Relaxed crystal structures

BaEuSn2O6 (Cmmm), relaxed in r2SCAN:
{"group": "Cmmm", "cell": {"a": 8.166, "b": 8.216, "c": 4.123}, "sites": [["Ba", "2a", 0, 0, 0], ["Eu", "2b", 0.5, 0, 0], ["Sn", "4f", 0.25, 0.25, 0.5], ["O", "4e", 0.25, 0.25, 0], ["O", "4h", 0.2845, 0, 0.5], ["O", "4j", 0, 0.2276, 0.5]]}

CaEuO2 (R-3m), relaxed in r2SCAN:
{"group": "R-3m", "cell": {"a": 3.476, "c": 17.192}, "sites": [["Eu", "3a", 0, 0, 0], ["Ca", "3b", 0, 0, 0.5], ["O", "6c", 0, 0, 0.246]]}

EuGeO3 (Pm-3m), relaxed in r2SCAN:
{"group": "Pm-3m", "cell": {"a": 3.833}, "sites": [["Eu", "1a", 0, 0, 0], ["Ge", "1b", 0.5, 0.5, 0.5], ["O", "3c", 0, 0.5, 0.5]]}

Li2EuO2 (P-3m1), relaxed in r2SCAN:
{"group": "P-3m1", "cell": {"a": 3.425, "c": 5.688}, "sites": [["Eu", "1a", 0, 0, 0], ["Li", "2d", "1/3", "2/3", 0.6093], ["O", "2d", "1/3", "2/3", 0.2702]]}

EuB3O6 (R3), relaxed in r2SCAN:
{"group": "R3", "cell": {"a": 6.849, "c": 6.171}, "sites": [["Eu", "3a", 0, 0, 0], ["B", "9b", 0.1088, 0.48, 0.1122], ["O", "9b", 0.4057, 0.1054, 1.0154], ["O", "9b", 0.2962, 0.4528, 0.0411]]}

EuSiO3 (Pm-3m), relaxed in r2SCAN:
{"group": "Pm-3m", "cell": {"a": 3.674}, "sites": [["Eu", "1a", 0, 0, 0], ["Si", "1b", 0.5, 0.5, 0.5], ["O", "3c", 0, 0.5, 0.5]]}

Li2YbO2 (P-3m1), relaxed in r2SCAN:
{"group": "P-3m1", "cell": {"a": 3.325, "c": 5.495}, "sites": [["Yb", "1a", 0, 0, 0], ["Li", "2d", "1/3", "2/3", 0.6154], ["O", "2d", "1/3", "2/3", 0.2593]]}

Li4EuYbO4 (P-3m1), relaxed in r2SCAN:
{"group": "P-3m1", "cell": {"a": 3.355, "c": 11.262}, "sites": [["Eu", "1a", 0, 0, 0], ["Yb", "1b", 0, 0, 0.5], ["Li", "2d", "1/3", "2/3", 0.3115], ["Li", "2d", "1/3", "2/3", 0.8019], ["O", "2d", "1/3", "2/3", 0.1435], ["O", "2d", "1/3", "2/3", 0.6223]]}
